Relaxed structures: P63/mmc V2AlC(0001) on F-43m BAs(110)

12 cells of V2AlC(0001) on 5 of BAs(110), with [1-210] along [1-11]; the film is strained by −2.2% and −4.2% in the plane and +1.7% along its normal. The learned potential PET-MAD placed the film on the substrate, for up to three pairs of terminations. DFT then relaxed up to 6 Å on each side of the interface, with the rest of the substrate held and the rest of the film rigid, and the same atoms of each slab alone.

The strained slab of P63/mmc V2AlC(0001) alone (24 Al, 24 C and 48 V atoms), relaxed in r2SCAN+rVV10:
96
Lattice="-6.7606 4.7805 0 -3.3803 -9.5609 0 0 0 25.6" pbc="T T F"
V -4.367 -6.882 7.217
V -6.62 -5.288 7.217
V -4.085 -4.093 7.217
V -8.874 -3.695 7.217
V -1.55 -2.898 7.217
V -6.339 -2.5 7.217
V -3.804 -1.305 7.217
V -8.592 -0.906 7.217
V -1.268 -0.109 7.217
V -6.057 0.289 7.217
V -3.522 1.484 7.217
V -5.775 3.077 7.217
C -3.711 -8.348 8.317
C -5.965 -6.754 8.317
C -3.429 -5.559 8.317
C -8.218 -5.161 8.317
C -5.683 -3.966 8.317
C -3.148 -2.771 8.317
C -7.936 -2.372 8.317
C -0.612 -1.575 8.317
C -5.401 -1.177 8.317
C -2.866 0.018 8.317
C -7.655 0.416 8.317
C -5.12 1.611 8.317
V -2.774 -7.025 9.495
V -5.028 -5.432 9.495
V -2.492 -4.236 9.495
V -7.281 -3.838 9.495
V -4.746 -2.643 9.495
V -2.211 -1.448 9.495
V -7 -1.049 9.495
V -4.464 0.146 9.495
V -1.929 1.341 9.495
V -6.718 1.739 9.495
V -4.183 2.934 9.495
V -6.436 4.528 9.495
Al -4.382 -6.906 11.681
Al -6.636 -5.313 11.681
Al -4.101 -4.118 11.681
Al -8.889 -3.719 11.681
Al -1.565 -2.922 11.681
Al -6.354 -2.524 11.681
Al -3.819 -1.329 11.681
Al -8.607 -0.931 11.681
Al -1.284 -0.134 11.681
Al -6.072 0.264 11.681
Al -3.537 1.46 11.681
Al -5.791 3.053 11.681
V -2.779 -7.03 13.851
V -5.033 -5.437 13.851
V -2.498 -4.242 13.851
V -7.286 -3.843 13.851
V -4.751 -2.648 13.851
V -2.216 -1.453 13.851
V -7.005 -1.055 13.851
V -4.469 0.14 13.851
V -1.934 1.335 13.851
V -6.723 1.734 13.851
V -4.188 2.929 13.851
V -6.441 4.522 13.851
C -3.716 -8.355 15.017
C -5.969 -6.762 15.017
C -3.434 -5.567 15.017
C -8.223 -5.168 15.017
C -5.688 -3.973 15.017
C -3.152 -2.778 15.017
C -7.941 -2.38 15.017
C -0.617 -1.583 15.017
C -5.406 -1.185 15.017
C -2.87 0.01 15.017
C -7.659 0.409 15.017
C -5.124 1.604 15.017
V -4.373 -6.891 16.166
V -6.626 -5.297 16.166
V -4.091 -4.102 16.166
V -8.88 -3.704 16.166
V -1.556 -2.907 16.166
V -6.345 -2.509 16.166
V -3.809 -1.314 16.166
V -8.598 -0.915 16.166
V -1.274 -0.118 16.166
V -6.063 0.28 16.166
V -3.528 1.475 16.166
V -5.781 3.069 16.166
Al -2.776 -7.018 18.377
Al -5.03 -5.425 18.377
Al -2.494 -4.23 18.377
Al -7.283 -3.831 18.377
Al -4.748 -2.636 18.377
Al -2.213 -1.441 18.377
Al -7.001 -1.043 18.377
Al -4.466 0.152 18.377
Al -1.931 1.347 18.377
Al -6.72 1.746 18.377
Al -4.184 2.941 18.377
Al -6.438 4.534 18.377
